Relaxed structures: P21/c MoO2(10-1) on P63/mmc BN(0001)

3 cells of MoO2(10-1) on 15 of BN(0001), with [111] along [1-210]; the film is strained by +4.9% and −4.6% in the plane and +0.6% along its normal. The learned potential PET-MAD placed the film on the substrate, for up to three pairs of terminations. DFT then relaxed up to 6 Å on each side of the interface, with the rest of the substrate held and the rest of the film rigid, and the same atoms of each slab alone.

The interface (90 B, 30 Mo, 90 N and 60 O atoms), relaxed in r2SCAN+rVV10:
270
Lattice="-3.7534 -6.5011 0 8.758 -6.5011 0 0 0 44.8" pbc="T T F"
B 5.021 -11.557 6.515
N 2.519 -10.113 6.515
N 5.021 -10.113 6.515
B 1.268 -9.39 6.515
B 3.77 -9.39 6.515
B 6.272 -9.39 6.515
N -1.235 -7.946 6.515
N 1.268 -7.946 6.515
N 3.77 -7.946 6.515
N 6.272 -7.946 6.515
B -2.486 -7.223 6.515
B 0.017 -7.223 6.515
B 2.519 -7.223 6.515
B 5.021 -7.223 6.515
B 7.524 -7.223 6.515
N -2.486 -5.779 6.515
N 0.017 -5.778 6.515
N 2.519 -5.779 6.515
N 5.021 -5.779 6.515
N 7.523 -5.779 6.515
B -1.234 -5.056 6.515
B 1.268 -5.056 6.515
B 3.77 -5.056 6.515
B 6.272 -5.056 6.515
N -1.235 -3.611 6.515
N 1.268 -3.611 6.515
N 3.77 -3.611 6.515
B 0.017 -2.889 6.515
B 2.519 -2.889 6.515
N 0.016 -1.444 6.515
N 4.995 -11.567 9.838
B 2.493 -10.122 9.838
B 4.995 -10.122 9.838
N 1.241 -9.4 9.838
N 3.744 -9.4 9.838
N 6.246 -9.4 9.838
B -1.261 -7.955 9.838
B 1.242 -7.955 9.838
B 3.744 -7.955 9.838
B 6.246 -7.955 9.838
N -2.512 -7.233 9.838
N -0.01 -7.233 9.838
N 2.492 -7.233 9.838
N 4.995 -7.233 9.838
N 7.497 -7.233 9.838
B -2.512 -5.788 9.838
B -0.01 -5.788 9.838
B 2.493 -5.788 9.838
B 4.995 -5.788 9.838
B 7.497 -5.788 9.838
N -1.261 -5.066 9.838
N 1.241 -5.066 9.838
N 3.744 -5.066 9.838
N 6.246 -5.066 9.838
B -1.261 -3.621 9.838
B 1.242 -3.621 9.838
B 3.744 -3.621 9.838
N -0.01 -2.898 9.838
N 2.492 -2.898 9.838
B -0.01 -1.454 9.838
B 5.005 -11.558 13.207
N 2.502 -10.113 13.207
N 5.005 -10.113 13.207
B 1.251 -9.39 13.207
B 3.753 -9.39 13.207
B 6.256 -9.39 13.207
N -1.251 -7.946 13.207
N 1.251 -7.946 13.207
N 3.753 -7.946 13.207
N 6.256 -7.946 13.207
B -2.502 -7.223 13.207
B 0 -7.223 13.207
B 2.502 -7.223 13.207
B 5.005 -7.223 13.207
B 7.507 -7.223 13.207
N -2.502 -5.779 13.207
N 0 -5.779 13.207
N 2.502 -5.779 13.207
N 5.005 -5.779 13.207
N 7.507 -5.779 13.207
B -1.251 -5.056 13.207
B 1.251 -5.056 13.207
B 3.753 -5.056 13.207
B 6.256 -5.056 13.207
N -1.251 -3.612 13.207
N 1.251 -3.612 13.207
N 3.753 -3.612 13.207
B 0 -2.889 13.207
B 2.502 -2.889 13.207
N 0 -1.445 13.207
N 5.005 -11.558 16.442
B 2.502 -10.113 16.442
B 5.005 -10.113 16.442
N 1.251 -9.39 16.442
N 3.753 -9.39 16.442
N 6.256 -9.39 16.442
B -1.251 -7.946 16.442
B 1.251 -7.946 16.442
B 3.753 -7.946 16.442
B 6.256 -7.946 16.442
N -2.502 -7.223 16.442
N 0 -7.223 16.442
N 2.502 -7.223 16.442
N 5.005 -7.223 16.442
N 7.507 -7.223 16.442
B -2.502 -5.779 16.442
B 0 -5.779 16.442
B 2.502 -5.779 16.442
B 5.005 -5.779 16.442
B 7.507 -5.779 16.442
N -1.251 -5.056 16.442
N 1.251 -5.056 16.442
N 3.753 -5.056 16.442
N 6.256 -5.056 16.442
B -1.251 -3.612 16.442
B 1.251 -3.612 16.442
B 3.753 -3.612 16.442
N 0 -2.889 16.442
N 2.502 -2.889 16.442
B 0 -1.445 16.442
B 5 -11.565 19.719
N 2.498 -10.121 19.717
N 5.003 -10.12 19.718
B 1.248 -9.397 19.719
B 3.75 -9.4 19.72
B 6.254 -9.397 19.719
N -1.256 -7.954 19.715
N 1.248 -7.952 19.718
N 3.751 -7.956 19.718
N 6.252 -7.952 19.715
B -2.506 -7.231 19.718
B -0.005 -7.232 19.72
B 2.5 -7.232 19.719
B 5 -7.231 19.719
B 7.504 -7.232 19.718
N -2.507 -5.786 19.716
N -0.001 -5.787 19.718
N 2.497 -5.788 19.717
N 5.001 -5.786 19.714
N 7.503 -5.788 19.716
B -1.254 -5.067 19.72
B 1.248 -5.062 19.719
B 3.749 -5.066 19.718
B 6.252 -5.064 19.718
N -1.256 -3.623 19.717
N 1.248 -3.617 19.716
N 3.752 -3.621 19.714
B -0.005 -2.899 19.718
B 2.501 -2.898 19.718
N -0.003 -1.454 19.714
N 4.995 -11.572 23.035
B 2.487 -10.131 23.022
B 4.995 -10.127 23.027
N 1.237 -9.406 23.035
N 3.74 -9.411 23.024
N 6.249 -9.411 23.014
B -1.264 -7.962 22.993
B 1.24 -7.961 23.042
B 3.746 -7.965 23.018
B 6.242 -7.966 23.006
N -2.515 -7.242 22.968
N -0.012 -7.241 23.026
N 2.495 -7.241 23.046
N 4.994 -7.24 22.988
N 7.493 -7.242 23.012
B -2.513 -5.798 23.014
B -0.01 -5.796 23.032
B 2.497 -5.795 23.014
B 4.998 -5.796 22.982
B 7.499 -5.797 23.014
N -1.261 -5.075 23.028
N 1.244 -5.075 23.033
N 3.747 -5.077 22.967
N 6.25 -5.074 22.999
B -1.258 -3.63 23.021
B 1.243 -3.629 23.004
B 3.741 -3.632 23.001
N -0.007 -2.906 23.008
N 2.492 -2.905 22.989
B -0.012 -1.461 22.993
O 4.904 -8.59 25.762
O -2.193 -6.413 25.763
O 3.228 -4.247 25.759
O 2.394 -10.526 26.217
O 0.723 -6.194 26.219
O -0.942 -1.86 26.221
Mo 3.587 -9.231 26.937
Mo 1.917 -4.896 26.935
Mo 0.249 -0.562 26.939
Mo 6.15 -8.277 27.172
Mo -0.942 -6.109 27.17
Mo 4.48 -3.941 27.167
O 1.749 -8.83 27.871
O 7.17 -6.663 27.871
O 0.081 -4.498 27.874
O 4.39 -7.73 28.068
O -2.7 -5.563 28.072
O 2.721 -3.396 28.068
O 3.918 -10.393 28.43
O 2.251 -6.058 28.43
O 0.582 -1.725 28.432
O 6.59 -9.48 28.567
O -0.501 -7.312 28.566
O 4.921 -5.145 28.563
Mo 1.416 -7.587 29.427
Mo 6.837 -5.42 29.428
Mo -0.251 -3.254 29.429
Mo 5.433 -10.944 29.574
Mo 3.765 -6.608 29.572
Mo 2.098 -2.275 29.573
O 0.264 -9.056 30.378
O 5.684 -6.888 30.378
O -1.405 -4.721 30.379
O 4.588 -12.456 30.585
O 2.92 -8.122 30.585
O 1.253 -3.788 30.585
O 2.464 -10.8 30.859
O 0.796 -6.465 30.858
O -0.872 -2.132 30.859
O 5.05 -9.663 31.035
O -2.04 -7.495 31.034
O 3.382 -5.328 31.034
Mo 6.241 -8.1 31.842
Mo -0.849 -5.933 31.842
Mo 4.573 -3.766 31.842
Mo 3.223 -9.408 32.044
Mo 1.555 -5.074 32.044
Mo -0.113 -0.74 32.044
O 4.412 -7.879 32.872
O -2.677 -5.712 32.872
O 2.744 -3.545 32.872
O 1.598 -8.891 33.053
O 7.02 -6.724 33.053
O -0.07 -4.557 33.053
O 6.548 -9.387 33.299
O -0.542 -7.22 33.299
O 4.88 -5.053 33.299
O 3.786 -10.623 33.493
O 2.118 -6.288 33.493
O 0.449 -1.954 33.493
Mo 5.694 -10.903 34.299
Mo 4.026 -6.569 34.299
Mo 2.358 -2.235 34.299
Mo 0.962 -7.74 34.455
Mo 6.384 -5.573 34.455
Mo -0.706 -3.406 34.455
O 4.566 -12.341 35.337
O 2.898 -8.007 35.337
O 1.23 -3.673 35.337
O 0.108 -9.254 35.48
O 5.529 -7.087 35.48
O -1.56 -4.92 35.48
O 5.091 -9.763 35.804
O -1.999 -7.596 35.804
O 3.423 -5.429 35.804
O 2.327 -10.844 36.005
O 0.659 -6.51 36.005
O -1.01 -2.176 36.005
Mo 3.342 -9.213 36.703
Mo 1.673 -4.879 36.703
Mo 0.005 -0.545 36.703
Mo 5.867 -8.286 36.896
Mo -1.222 -6.119 36.896
Mo 4.199 -3.952 36.896
O 1.683 -9.212 37.7
O 7.105 -7.045 37.7
O 0.015 -4.878 37.7
O 4.509 -8.762 38.153
O -2.581 -6.595 38.153
O 2.841 -4.428 38.153

The strained slab of P21/c MoO2(10-1) alone (30 Mo and 60 O atoms), relaxed in r2SCAN+rVV10:
90
Lattice="-3.7534 -6.5011 0 8.758 -6.5011 0 0 0 25.6" pbc="T T F"
O 4.893 -8.604 6.613
O -2.197 -6.436 6.613
O 3.225 -4.269 6.613
O 2.39 -10.535 7.082
O 0.722 -6.201 7.082
O -0.946 -1.867 7.082
Mo 3.58 -9.236 7.8
Mo 1.912 -4.902 7.8
Mo 0.244 -0.568 7.8
Mo 6.141 -8.28 8.028
Mo -0.949 -6.113 8.028
Mo 4.473 -3.946 8.028
O 1.737 -8.829 8.723
O 7.159 -6.662 8.723
O 0.069 -4.495 8.723
O 4.385 -7.737 8.926
O -2.705 -5.57 8.927
O 2.716 -3.403 8.927
O 3.917 -10.395 9.291
O 2.248 -6.061 9.291
O 0.58 -1.727 9.291
O 6.584 -9.479 9.425
O -0.506 -7.312 9.425
O 4.915 -5.145 9.425
Mo 1.413 -7.59 10.286
Mo 6.835 -5.423 10.286
Mo -0.255 -3.256 10.286
Mo 5.43 -10.947 10.432
Mo 3.762 -6.613 10.432
Mo 2.094 -2.279 10.432
O 0.26 -9.061 11.234
O 5.681 -6.893 11.234
O -1.408 -4.726 11.234
O 4.585 -12.461 11.441
O 2.917 -8.127 11.441
O 1.249 -3.793 11.441
O 2.461 -10.805 11.716
O 0.793 -6.471 11.716
O -0.875 -2.137 11.716
O 5.046 -9.664 11.891
O -2.044 -7.497 11.89
O 3.378 -5.33 11.89
Mo 6.238 -8.104 12.698
Mo -0.852 -5.936 12.698
Mo 4.57 -3.769 12.698
Mo 3.22 -9.412 12.901
Mo 1.552 -5.078 12.901
Mo -0.116 -0.744 12.901
O 4.41 -7.883 13.729
O -2.68 -5.716 13.729
O 2.741 -3.549 13.729
O 1.595 -8.895 13.909
O 7.017 -6.728 13.909
O -0.073 -4.561 13.909
O 6.545 -9.391 14.155
O -0.545 -7.224 14.155
O 4.877 -5.057 14.155
O 3.783 -10.626 14.349
O 2.115 -6.292 14.349
O 0.447 -1.958 14.349
Mo 5.692 -10.907 15.155
Mo 4.024 -6.573 15.155
Mo 2.355 -2.239 15.155
Mo 0.959 -7.744 15.312
Mo 6.381 -5.577 15.312
Mo -0.709 -3.41 15.312
O 4.564 -12.345 16.194
O 2.896 -8.011 16.194
O 1.227 -3.677 16.194
O 0.105 -9.258 16.336
O 5.527 -7.091 16.336
O -1.563 -4.923 16.336
O 5.088 -9.767 16.66
O -2.002 -7.6 16.66
O 3.42 -5.433 16.66
O 2.324 -10.848 16.861
O 0.656 -6.514 16.861
O -1.012 -2.18 16.861
Mo 3.339 -9.217 17.559
Mo 1.671 -4.883 17.559
Mo 0.002 -0.549 17.559
Mo 5.865 -8.29 17.752
Mo -1.225 -6.123 17.752
Mo 4.197 -3.956 17.752
O 1.68 -9.215 18.557
O 7.102 -7.048 18.557
O 0.012 -4.881 18.557
O 4.506 -8.765 19.009
O -2.583 -6.598 19.009
O 2.838 -4.431 19.009
